Relaxed structures from a DFT study of an interstitial O2 molecule in amorphous InGaZnO4 of low density (4.75 g/cm³)

They can include metastable forms and reference structures, such as a clean host or a free molecule. Learned potentials proposed many of the starting structures, and made any amorphous part.

A periodic cell (Ga24In24O98Zn24, net moment 2 μB), relaxed in r2SCAN:
170
Lattice="13.9141 0 0 0 13.9141 0 0 0 13.9141" pbc="T T T"
O 12.014 2.223 0.05
O 6.253 9.012 0.113
O 11.038 8.784 0.235
O 3.615 5.858 0.26
Zn 2.273 9.86 0.308
Zn 4.796 1.412 0.359
O 6.812 1.549 0.508
In 7.29 7.204 0.531
O 6.628 12.296 0.54
O 4.057 13.567 0.606
In 11.074 10.906 0.665
In 13.262 8.444 0.769
O 0.324 5.611 0.919
O 1.427 8.248 0.877
O 8.964 10.808 1.013
O 13.084 10.503 1.153
Zn 9.345 4.85 1.288
O 11.291 4.399 1.426
Zn 2.154 6.505 1.405
O 4.84 3.17 1.549
Ga 5.208 12.595 1.645
O 8.963 6.667 1.716
Zn 5.398 9.044 1.814
O 11.117 0.501 2.036
Zn 10.39 7.92 1.973
Zn 6.663 2.672 2.093
Zn 12.771 5.533 2.144
O 2.137 10.912 2.104
In 11.598 2.499 2.354
O 6.271 7.324 2.423
O 12.267 7.471 2.371
O 8.003 4.154 2.511
O 5.022 10.916 2.675
O 10.815 11.686 2.736
O 3.835 8.463 2.776
Ga 9.129 10.867 2.837
In 0.213 11.207 2.791
Zn 4.072 4.083 3.033
O 2.852 5.66 3.069
Zn 7.561 6.042 3.189
O 9.64 9.17 3.261
Ga 3.291 10.141 3.294
O 13.479 13.074 3.348
Ga 11.6 13.2 3.334
O 5.639 13.394 3.288
O 13.356 2.464 3.42
O 7.016 2.026 3.899
O 10.127 2.633 3.919
In 4.691 6.959 3.947
O 12.52 5.245 4.03
O 7.916 11.487 4.041
Ga 6.105 11.76 4.03
Ga 8.404 3.257 4.094
O 5.621 5.091 4.172
Zn 12.617 7.178 4.369
O 3.91 2.823 4.548
Ga 1.827 5.824 4.634
O 0.713 7.291 4.586
O 13.841 10.188 4.561
In 5.318 1.208 4.743
O 8.483 6.697 4.714
In 13.654 0.826 4.77
Ga 13.254 3.791 4.792
O 11.657 0.103 4.983
O 2.781 9.813 5.002
In 9.512 8.376 5.135
O 1.079 4.267 5.205
Ga 1.151 8.957 5.193
O 3.365 6.141 5.645
O 5.472 11.039 5.588
O 8.226 4.136 5.667
O 11.46 7.982 5.655
O 1.44 1.108 5.772
In 10.711 1.797 5.751
Zn 2.226 2.806 5.789
O 4.304 13.697 5.794
In 4.69 4.331 5.948
O 5.74 7.475 5.851
O 12.581 2.598 6.025
Zn 8.361 11.45 6.001
Zn 13.856 11.395 6.175
In 7.364 6.067 6.284
O 8.179 9.487 6.319
O 1.588 12.177 6.494
In 5.987 9.344 6.746
O 5.733 2.049 6.787
O 9.806 12.338 6.833
Ga 5.331 12.548 6.775
O 7.112 12.833 6.816
Zn 2.561 13.803 6.76
O 9.082 1.492 6.905
O 1.098 9.089 7.032
Zn 3.955 7.197 7.126
In 7.538 2.938 7.173
Zn 12.006 8.939 7.16
O 12.469 10.821 7.22
O 3.323 3.458 7.28
In 2.726 10.609 7.251
O 6.112 4.819 7.451
O 4.065 9.061 7.596
O 8.577 6.794 7.882
O 4.183 11.931 8.048
In 8.651 13.665 7.988
Ga 4.365 2.205 8.111
O 12.266 5.46 8.191
Zn 8.542 8.758 8.244
In 10.944 11.521 8.36
O 3.426 0.696 8.476
O 10.325 9.377 8.473
O 8.611 3.729 8.732
O 6.793 9.479 8.696
Ga 0.653 9.1 8.825
O 4.09 6.587 8.917
O 12.862 8.47 8.921
Ga 8.626 5.529 9.196
O 1.534 10.706 9.196
O 12.684 5.383 9.319
O 7.76 0.793 9.596
O 5.192 2.961 9.619
In 5.272 5.119 9.626
O 9.83 12.826 9.571
O 6.164 12.249 9.745
In 4.212 13.209 9.77
Zn 3.642 8.161 9.855
O 1.613 8.084 10.02
Ga 11.487 9.134 9.953
Ga 5.906 10.44 9.959
Zn 8.135 2.571 10.108
O 7.131 5.752 10.275
O 4.122 9.999 10.398
O 11.621 10.894 10.381
O 9.755 5.276 10.645
Ga 2.412 10.731 10.809
Ga 7.085 13.455 10.783
O 5.47 0.414 11.234
O 10.962 7.917 11.183
Ga 5.46 2.273 11.329
Zn 11.34 6.063 11.254
O 3.002 12.439 11.286
In 10.079 11.936 11.421
O 4.534 5.066 11.627
O 7.206 3.025 11.703
O 6.373 10.091 11.709
Ga 1.104 8.125 11.79
O 3.93 7.948 11.968
In 8.128 5.303 12.058
O 1.566 6.273 12.11
O 8.065 12.623 12.082
O 1.577 9.862 12.235
O 9.334 10.157 12.265
Ga 3.397 6.261 12.392
O 12.382 4.999 12.475
Ga 9.97 8.488 12.629
Ga 4.905 9.372 12.562
O 13.411 7.68 12.678
O 4.427 2.545 12.782
O 8.645 7.256 12.829
Zn 3.726 12.453 13.026
Ga 0.018 5.895 13.078
O 11.207 12.435 13.153
O 9.204 0.899 13.306
Zn 8.187 2.505 13.339
O 9.489 4.046 13.347
In 7.569 10.76 13.308
Ga 11.364 3.853 13.512
O 3.972 10.594 13.61
In 4.979 4.357 13.678
O 6.854 5.273 13.739
In 11.065 0.414 13.879
Zn 7.707 13.757 13.873

A periodic cell (Ga24In24O98Zn24, net moment 2 μB), relaxed in HSE06:
170
Lattice="13.9141 0 0 0 13.9141 0 0 0 13.9141" pbc="T T T"
O 12.021 2.214 0.003
O 6.257 9.011 0.123
O 11.018 8.819 0.228
O 3.58 5.834 0.25
Zn 2.248 9.842 0.314
Zn 4.777 1.426 0.355
O 6.798 1.554 0.507
In 7.281 7.197 0.521
O 6.617 12.293 0.54
O 4.054 13.568 0.605
In 11.072 10.927 0.665
In 13.245 8.455 0.779
O 0.301 5.575 0.908
O 1.397 8.235 0.898
O 8.965 10.845 0.999
O 13.068 10.504 1.176
Zn 9.344 4.846 1.281
O 11.283 4.362 1.417
Zn 2.117 6.47 1.401
O 4.828 3.19 1.541
Ga 5.205 12.609 1.649
O 8.959 6.667 1.694
Zn 5.429 9.051 1.843
O 11.15 0.507 2.01
Zn 10.371 7.943 1.958
Zn 6.647 2.681 2.09
Zn 12.745 5.53 2.137
O 2.126 10.903 2.11
In 11.596 2.491 2.356
O 6.276 7.312 2.413
O 12.247 7.467 2.353
O 8.005 4.152 2.51
O 5.02 10.933 2.682
O 10.806 11.709 2.725
O 3.869 8.476 2.811
Ga 9.123 10.892 2.823
In 0.216 11.216 2.794
Zn 4.052 4.086 3.036
O 2.831 5.668 3.081
Zn 7.582 6.053 3.181
O 9.611 9.189 3.248
Ga 3.293 10.148 3.296
O 13.486 13.081 3.337
Ga 11.611 13.211 3.316
O 5.632 13.405 3.289
O 13.342 2.475 3.422
O 6.999 2.029 3.897
O 10.117 2.611 3.914
O 12.511 5.249 4.028
In 4.697 6.959 3.955
O 7.917 11.51 4.033
Ga 6.107 11.779 4.03
Ga 8.399 3.245 4.084
O 5.59 5.095 4.178
Zn 12.603 7.177 4.373
O 3.909 2.827 4.556
Ga 1.819 5.842 4.647
O 0.703 7.305 4.611
O 13.84 10.209 4.56
In 13.657 0.839 4.747
O 8.474 6.706 4.723
In 5.31 1.226 4.756
Ga 13.246 3.804 4.799
O 11.671 0.122 4.959
O 2.756 9.847 4.992
In 9.489 8.391 5.113
O 1.068 4.282 5.205
Ga 1.145 8.976 5.196
O 8.215 4.136 5.648
O 11.429 8.008 5.636
O 5.506 11.059 5.595
In 10.715 1.796 5.745
O 3.361 6.155 5.65
O 1.428 1.109 5.756
Zn 2.209 2.813 5.792
O 5.748 7.488 5.844
O 4.32 13.709 5.799
In 4.671 4.347 5.949
O 12.564 2.612 6.019
Zn 8.351 11.467 6.008
Zn 13.846 11.388 6.191
In 7.354 6.069 6.279
O 8.177 9.493 6.311
O 1.573 12.177 6.534
In 5.985 9.353 6.737
O 5.74 2.052 6.798
Ga 5.337 12.558 6.786
Zn 2.557 13.802 6.753
O 9.096 1.5 6.905
O 9.806 12.335 6.854
O 7.116 12.836 6.861
O 1.095 9.101 7.035
In 7.541 2.941 7.149
Zn 3.953 7.216 7.132
Zn 11.969 8.94 7.165
O 12.455 10.818 7.239
O 3.323 3.457 7.272
In 2.715 10.62 7.276
O 6.099 4.828 7.428
O 4.065 9.086 7.55
O 8.546 6.785 7.885
O 4.166 11.957 8.042
In 8.676 13.675 7.991
Ga 4.365 2.214 8.112
Zn 8.525 8.753 8.238
O 13.529 5.301 8.274
In 10.946 11.523 8.374
O 3.429 0.708 8.483
O 10.306 9.384 8.485
O 8.58 3.721 8.723
O 6.777 9.493 8.688
Ga 0.634 9.088 8.82
O 4.094 6.597 8.92
O 12.843 8.461 8.92
Ga 8.6 5.515 9.188
O 1.516 10.685 9.208
O 13.082 5.01 9.338
O 7.771 0.766 9.598
O 5.169 2.983 9.62
In 5.255 5.126 9.635
O 9.864 12.842 9.578
O 6.116 12.236 9.777
In 4.185 13.214 9.773
Zn 3.608 8.134 9.897
O 1.576 8.07 10.027
Ga 11.473 9.129 9.95
Ga 5.879 10.425 9.965
Zn 8.142 2.546 10.099
O 7.115 5.735 10.278
O 4.097 9.981 10.383
O 11.602 10.883 10.389
O 9.735 5.277 10.631
Ga 2.399 10.722 10.813
Ga 7.06 13.447 10.776
O 5.458 0.431 11.204
O 10.958 7.923 11.194
Ga 5.454 2.281 11.318
Zn 11.308 6.063 11.255
O 2.99 12.43 11.284
In 10.071 11.937 11.419
O 4.5 5.072 11.621
O 7.205 3.012 11.686
O 6.345 10.089 11.719
Ga 1.065 8.123 11.793
O 3.928 7.94 11.99
In 8.121 5.312 12.052
O 1.538 6.278 12.111
O 8.055 12.632 12.074
O 1.557 9.85 12.232
O 9.304 10.164 12.247
Ga 3.365 6.257 12.394
O 12.358 5.001 12.469
Ga 9.953 8.506 12.625
Ga 4.901 9.358 12.591
O 13.394 7.677 12.705
O 4.428 2.558 12.772
O 8.641 7.257 12.828
Zn 3.692 12.437 13.041
Ga 13.909 5.888 13.078
O 11.199 12.44 13.147
O 9.207 0.896 13.342
Zn 8.179 2.492 13.319
O 9.481 4.048 13.338
In 7.559 10.776 13.297
Ga 11.354 3.837 13.497
O 3.946 10.577 13.609
In 4.959 4.364 13.667
O 6.826 5.289 13.706
In 11.076 0.42 13.857
Zn 7.701 13.76 13.891

A periodic cell (Ga24In24O98Zn24, charge -1, net moment 1 μB), relaxed in r2SCAN:
170
Lattice="13.9141 0 0 0 13.9141 0 0 0 13.9141" pbc="T T T"
O 6.289 8.999 0.103
Zn 7.741 13.751 0.143
O 11.036 8.82 0.213
O 3.601 5.867 0.269
Zn 2.287 9.847 0.321
Zn 4.76 1.409 0.355
O 6.738 1.544 0.513
In 7.345 7.188 0.553
In 11.079 10.944 0.607
O 6.626 12.282 0.579
O 4.033 13.552 0.603
In 13.253 8.441 0.791
O 0.329 5.59 0.914
O 1.42 8.249 0.902
O 8.96 10.744 0.982
O 13.06 10.493 1.226
Zn 9.465 4.753 1.324
O 11.38 4.022 1.352
Zn 2.138 6.495 1.42
O 4.822 3.186 1.557
Ga 5.177 12.582 1.65
O 11.719 0.603 1.686
O 9.045 6.588 1.714
Zn 5.45 9.052 1.809
Zn 10.395 7.931 1.944
Zn 6.658 2.686 2.082
Zn 12.746 5.381 2.089
O 2.154 10.884 2.124
O 12.247 7.367 2.309
O 6.359 7.356 2.447
O 8.035 4.135 2.521
O 10.753 11.851 2.578
In 11.548 2.378 2.742
O 3.881 8.437 2.738
O 5.025 10.902 2.681
Ga 9.143 10.898 2.795
In 0.247 11.147 2.858
Zn 4.071 4.099 3.047
O 2.844 5.665 3.083
Ga 11.75 13.268 3.061
Zn 7.617 6.024 3.194
O 9.745 9.231 3.25
Ga 3.308 10.091 3.301
O 5.628 13.39 3.283
O 13.478 2.526 3.47
O 13.53 12.983 3.511
O 7.001 2.021 3.888
O 12.502 5.204 3.991
In 4.727 6.973 3.952
O 7.921 11.474 4.013
Ga 6.108 11.761 4.025
O 10.09 2.779 4.157
Ga 8.345 3.278 4.154
O 5.627 5.1 4.16
Zn 12.618 7.135 4.314
O 11.53 0.548 4.412
O 3.934 2.853 4.572
O 0.702 7.302 4.576
Ga 1.844 5.861 4.654
O 8.517 6.691 4.729
O 13.848 10.196 4.652
In 13.666 0.861 4.839
In 5.313 1.22 4.755
Ga 13.299 3.821 4.841
O 2.81 9.723 4.997
In 9.543 8.383 5.103
O 1.095 4.336 5.299
Ga 1.143 8.95 5.254
O 3.395 6.169 5.648
O 11.485 7.961 5.621
O 5.491 11.029 5.582
O 1.552 1.127 5.703
O 8.085 4.164 5.706
Zn 2.242 2.848 5.821
O 5.771 7.487 5.84
O 4.35 13.689 5.808
In 10.766 1.743 5.941
In 4.723 4.352 5.966
Zn 8.386 11.434 5.974
O 12.613 2.627 6.065
Zn 13.872 11.532 6.219
In 7.373 6.106 6.318
O 8.201 9.476 6.294
O 1.721 12.123 6.452
O 13.073 13.52 6.623
In 6.028 9.344 6.746
Zn 2.583 13.8 6.734
O 5.731 2.067 6.805
O 9.824 12.315 6.794
Ga 5.354 12.527 6.784
O 7.136 12.799 6.818
O 9.043 1.481 6.953
Zn 3.923 7.215 7.148
O 1.244 8.948 7.088
In 7.524 2.946 7.241
Zn 12.003 8.898 7.153
O 3.348 3.492 7.311
In 2.771 10.573 7.282
O 12.637 10.703 7.334
O 11.959 13.805 7.276
O 6.1 4.861 7.502
O 4.135 9.06 7.619
O 8.572 6.823 7.922
In 8.651 13.624 8.002
Ga 4.366 2.215 8.132
O 4.253 11.895 8.087
Zn 8.588 8.806 8.244
In 11.112 11.645 8.297
O 10.365 9.424 8.421
O 3.45 0.688 8.476
O 6.834 9.513 8.698
O 8.631 3.751 8.762
Ga 0.629 9.104 8.816
O 4.066 6.593 8.938
O 12.87 8.389 8.934
Ga 8.625 5.554 9.232
O 1.526 10.714 9.188
O 9.852 12.802 9.533
O 7.795 0.791 9.629
O 5.213 2.96 9.639
In 5.263 5.128 9.637
O 6.21 12.269 9.78
In 4.242 13.212 9.777
Zn 3.64 8.163 9.883
Ga 11.505 9.165 9.901
Ga 5.904 10.46 9.946
O 1.616 8.137 10.049
Zn 8.183 2.57 10.129
O 7.128 5.728 10.317
O 11.679 10.916 10.347
O 4.126 10.006 10.388
O 9.766 5.306 10.665
Ga 2.411 10.728 10.797
Ga 7.105 13.479 10.836
O 10.943 7.978 11.155
O 5.472 0.416 11.255
Ga 5.481 2.271 11.35
Zn 11.299 6.138 11.335
O 3.015 12.435 11.278
In 10.101 11.913 11.364
O 4.511 5.073 11.633
O 7.247 2.972 11.738
O 6.36 10.142 11.714
Ga 1.09 8.157 11.804
O 3.954 7.958 11.983
In 8.144 5.28 12.094
O 1.557 6.308 12.123
O 8.136 12.727 12.147
O 9.305 10.174 12.214
O 1.593 9.887 12.256
Ga 3.387 6.278 12.404
O 12.33 5.098 12.537
Ga 9.961 8.523 12.613
Ga 4.932 9.37 12.589
O 13.406 7.718 12.693
O 11.96 2.153 12.759
O 4.415 2.556 12.778
O 8.674 7.255 12.841
Zn 3.719 12.434 13.022
Ga 0.003 5.92 13.085
O 11.211 12.44 13.08
In 7.576 10.799 13.293
Zn 8.205 2.456 13.387
Ga 11.364 3.711 13.355
O 9.476 4.044 13.361
In 11.205 0.506 13.607
O 3.992 10.588 13.637
In 4.963 4.365 13.685
O 6.83 5.29 13.74
O 9.246 0.946 13.864

A periodic cell (Ga24In24O98Zn24, charge -1, net moment 1 μB), relaxed in HSE06:
170
Lattice="13.9141 0 0 0 13.9141 0 0 0 13.9141" pbc="T T T"
O 6.296 8.993 0.117
Zn 7.739 13.75 0.113
O 11.033 8.843 0.212
O 3.582 5.838 0.259
Zn 2.269 9.836 0.329
Zn 4.768 1.422 0.358
O 6.758 1.548 0.52
In 7.339 7.179 0.539
In 11.089 10.956 0.611
O 6.629 12.276 0.571
O 4.051 13.554 0.605
In 13.255 8.451 0.803
O 0.321 5.556 0.902
O 1.408 8.235 0.917
O 8.972 10.778 0.973
O 13.059 10.491 1.244
O 11.377 4.025 1.343
Zn 9.463 4.757 1.306
Zn 2.118 6.461 1.416
O 4.827 3.203 1.55
O 11.635 0.627 1.693
O 9.047 6.597 1.691
Ga 5.196 12.594 1.654
Zn 5.486 9.056 1.841
Zn 10.396 7.947 1.936
Zn 6.655 2.694 2.086
Zn 12.741 5.388 2.088
O 2.144 10.873 2.133
O 12.248 7.372 2.303
O 6.37 7.338 2.436
O 8.045 4.141 2.522
O 10.765 11.855 2.581
In 11.551 2.401 2.734
O 5.032 10.917 2.688
O 3.921 8.447 2.776
Ga 9.151 10.912 2.788
In 0.247 11.171 2.862
Zn 4.063 4.099 3.051
O 2.832 5.668 3.095
Ga 11.738 13.289 3.058
Zn 7.661 6.048 3.182
O 9.722 9.236 3.245
Ga 3.314 10.097 3.302
O 5.64 13.396 3.285
O 13.533 13.022 3.448
O 13.462 2.53 3.478
O 6.995 2.03 3.894
O 12.505 5.206 3.993
In 4.743 6.97 3.965
O 7.934 11.489 4.008
Ga 6.123 11.774 4.025
O 10.086 2.757 4.138
Ga 8.347 3.277 4.145
O 5.603 5.099 4.174
Zn 12.617 7.134 4.326
O 11.545 0.537 4.437
O 3.94 2.851 4.578
O 0.701 7.319 4.606
Ga 1.845 5.878 4.668
O 8.522 6.696 4.741
O 13.856 10.229 4.653
In 13.667 0.861 4.825
In 5.316 1.235 4.768
Ga 13.3 3.83 4.848
O 2.796 9.754 4.989
In 9.533 8.393 5.093
O 1.094 4.347 5.296
Ga 1.144 8.977 5.257
O 11.467 7.981 5.613
O 5.536 11.044 5.591
O 1.546 1.123 5.683
O 8.098 4.162 5.697
O 3.398 6.179 5.656
Zn 2.234 2.847 5.816
O 5.791 7.494 5.834
O 4.374 13.695 5.808
In 10.772 1.762 5.926
In 4.707 4.362 5.97
Zn 8.383 11.444 5.984
O 12.603 2.645 6.065
In 7.37 6.099 6.31
O 8.208 9.475 6.293
Zn 13.87 11.523 6.26
O 1.72 12.117 6.49
O 13.073 13.519 6.61
In 6.035 9.347 6.74
Zn 2.588 13.796 6.72
O 5.743 2.067 6.816
O 9.833 12.297 6.821
Ga 5.37 12.534 6.793
O 7.149 12.806 6.857
O 9.07 1.486 6.955
O 1.242 8.968 7.09
In 7.535 2.94 7.216
Zn 3.927 7.229 7.158
Zn 11.979 8.887 7.171
O 3.349 3.484 7.301
In 2.771 10.58 7.309
O 12.011 13.811 7.296
O 12.627 10.691 7.363
O 6.093 4.864 7.481
O 4.143 9.079 7.578
O 8.555 6.803 7.918
In 8.692 13.627 8
Ga 4.369 2.22 8.132
O 4.245 11.918 8.079
Zn 8.579 8.788 8.243
In 11.111 11.628 8.319
O 10.356 9.406 8.445
O 3.461 0.694 8.482
O 6.825 9.515 8.694
O 8.607 3.735 8.753
Ga 0.624 9.095 8.816
O 4.08 6.599 8.944
O 12.866 8.379 8.944
Ga 8.606 5.532 9.219
O 1.522 10.695 9.204
O 9.879 12.803 9.546
O 7.814 0.759 9.622
O 5.194 2.979 9.638
In 5.259 5.13 9.643
O 6.168 12.245 9.808
In 4.226 13.211 9.778
Zn 3.616 8.136 9.924
Ga 11.503 9.153 9.912
Ga 5.892 10.435 9.958
Zn 8.205 2.535 10.121
O 1.593 8.122 10.057
O 7.122 5.716 10.315
O 4.112 9.986 10.377
O 11.668 10.899 10.361
O 9.752 5.299 10.647
Ga 2.41 10.721 10.807
Ga 7.094 13.46 10.817
O 5.477 0.428 11.221
O 10.958 7.968 11.173
Ga 5.486 2.275 11.334
Zn 11.299 6.117 11.295
O 3.016 12.427 11.28
In 10.102 11.907 11.371
O 4.494 5.077 11.628
O 7.251 2.968 11.713
O 6.349 10.115 11.724
Ga 1.07 8.153 11.81
O 3.952 7.947 12.007
In 8.148 5.291 12.082
O 1.542 6.306 12.123
O 8.117 12.693 12.121
O 9.298 10.167 12.208
O 1.582 9.876 12.256
Ga 3.367 6.267 12.405
O 12.332 5.09 12.515
Ga 9.963 8.524 12.614
Ga 4.934 9.353 12.617
O 13.406 7.713 12.722
O 11.985 2.15 12.785
O 4.438 2.562 12.773
O 8.675 7.254 12.84
Zn 3.704 12.422 13.037
Ga 13.907 5.911 13.083
O 11.213 12.442 13.082
Ga 11.371 3.711 13.347
O 9.483 4.047 13.346
In 7.578 10.798 13.283
Zn 8.204 2.456 13.36
In 11.208 0.507 13.598
O 3.976 10.572 13.635
O 9.244 0.922 13.736
In 4.959 4.369 13.673
O 6.821 5.298 13.71

A periodic cell (Ga24In24O98Zn24, charge -2), relaxed in r2SCAN:
170
Lattice="13.9141 0 0 0 13.9141 0 0 0 13.9141" pbc="T T T"
O 6.291 8.995 0.098
Zn 7.74 13.743 0.098
O 11.03 8.819 0.22
O 3.576 5.852 0.262
Zn 2.281 9.844 0.312
Zn 4.785 1.413 0.374
O 6.764 1.539 0.539
In 7.361 7.195 0.574
In 11.074 10.949 0.587
O 6.622 12.281 0.55
O 4.048 13.554 0.601
In 13.246 8.437 0.802
O 0.321 5.586 0.915
O 1.414 8.245 0.902
O 8.953 10.75 0.977
O 13.06 10.488 1.211
O 11.375 4.003 1.384
Zn 9.481 4.743 1.361
Zn 2.13 6.497 1.426
O 4.852 3.199 1.562
Ga 5.189 12.576 1.646
O 11.608 0.626 1.672
O 9.042 6.574 1.734
Zn 5.46 9.054 1.808
Zn 10.393 7.92 1.946
Zn 6.68 2.685 2.113
Zn 12.748 5.358 2.106
O 2.156 10.873 2.112
O 12.243 7.353 2.314
O 6.37 7.364 2.459
O 8.075 4.099 2.566
O 10.765 11.831 2.567
O 3.881 8.431 2.713
O 5.029 10.896 2.677
In 11.526 2.352 2.831
Ga 9.147 10.894 2.792
In 0.247 11.15 2.847
Zn 4.083 4.118 3.042
Ga 11.767 13.264 3.014
O 2.838 5.673 3.086
Zn 7.579 5.979 3.222
O 9.725 9.217 3.243
Ga 3.301 10.078 3.293
O 5.64 13.379 3.277
O 13.564 13.022 3.376
O 13.482 2.507 3.475
O 7.033 1.986 3.901
O 12.52 5.198 4.01
In 4.715 6.988 3.961
O 7.925 11.459 4.019
Ga 6.113 11.752 4.028
O 5.632 5.122 4.137
Ga 8.395 3.227 4.203
O 10.126 2.738 4.298
Zn 12.614 7.126 4.331
O 11.542 0.522 4.374
O 3.981 2.868 4.559
O 0.695 7.324 4.583
Ga 1.834 5.876 4.66
O 8.521 6.655 4.738
O 13.841 10.249 4.666
In 5.332 1.216 4.763
In 13.691 0.819 4.872
Ga 13.305 3.792 4.851
O 2.811 9.683 4.983
In 9.53 8.362 5.095
O 1.102 4.341 5.292
Ga 1.112 8.985 5.269
O 1.664 1.117 5.55
O 3.396 6.162 5.647
O 11.485 8.002 5.609
O 5.479 11.014 5.577
O 7.996 4.148 5.708
Zn 2.26 2.853 5.784
O 5.761 7.475 5.838
O 4.374 13.683 5.807
In 4.754 4.346 5.964
Zn 8.377 11.387 5.996
In 10.891 1.527 6.086
O 12.662 2.596 6.078
Zn 13.836 11.671 6.212
In 7.365 6.104 6.335
O 8.165 9.431 6.278
O 1.768 12.101 6.394
O 13.24 13.547 6.61
In 6.007 9.329 6.746
Zn 2.574 13.796 6.686
O 5.74 2.077 6.813
Ga 5.35 12.509 6.787
O 7.129 12.773 6.827
O 9.788 12.229 6.862
O 9.061 1.438 6.983
O 1.265 8.93 7.097
Zn 11.946 8.977 7.15
Zn 3.885 7.2 7.163
In 7.563 2.899 7.252
O 3.351 3.488 7.291
In 2.764 10.564 7.277
O 11.969 13.855 7.302
O 12.737 10.71 7.418
O 6.08 4.879 7.528
O 4.124 9.043 7.633
O 8.558 6.809 7.934
In 8.646 13.584 8.025
Ga 4.361 2.212 8.123
O 4.259 11.868 8.093
Zn 8.58 8.808 8.238
In 11.312 11.923 8.261
O 10.348 9.387 8.387
O 3.447 0.68 8.456
O 6.821 9.509 8.693
O 8.619 3.739 8.791
Ga 0.573 9.172 8.79
O 12.851 8.395 8.938
O 4.023 6.582 8.957
Ga 8.613 5.547 9.245
O 1.52 10.753 9.182
O 7.738 0.781 9.621
O 5.178 2.959 9.647
In 5.254 5.13 9.637
O 9.964 12.963 9.555
O 6.185 12.261 9.789
In 4.217 13.204 9.764
Zn 3.6 8.17 9.875
Ga 11.473 9.216 9.853
Ga 5.887 10.45 9.939
O 1.583 8.196 10.037
Zn 8.168 2.543 10.146
O 7.118 5.727 10.335
O 11.682 10.966 10.296
O 4.113 10.003 10.402
O 9.765 5.328 10.676
Ga 2.393 10.728 10.796
Ga 7.069 13.477 10.841
O 10.953 8.021 11.143
O 5.438 0.411 11.267
Zn 11.299 6.18 11.333
In 10.112 11.942 11.326
O 3.004 12.435 11.281
Ga 5.458 2.27 11.351
O 4.495 5.069 11.635
O 7.219 2.976 11.74
O 6.366 10.108 11.698
Ga 1.059 8.17 11.787
O 3.937 7.953 11.985
In 8.15 5.297 12.107
O 1.536 6.315 12.105
O 8.115 12.689 12.11
O 9.334 10.198 12.212
O 1.576 9.894 12.261
Ga 3.364 6.275 12.398
O 12.306 5.123 12.551
Ga 9.972 8.538 12.604
Ga 4.928 9.362 12.58
O 13.393 7.724 12.699
O 11.985 2.181 12.768
O 4.414 2.554 12.797
O 8.681 7.272 12.85
Zn 3.73 12.437 13.018
Ga 13.905 5.929 13.089
O 11.215 12.449 13.065
In 7.581 10.789 13.273
Zn 8.191 2.476 13.387
Ga 11.362 3.722 13.382
O 9.47 4.051 13.381
In 11.206 0.524 13.576
O 3.992 10.586 13.626
O 9.226 0.921 13.677
In 4.965 4.373 13.684
O 6.828 5.304 13.748
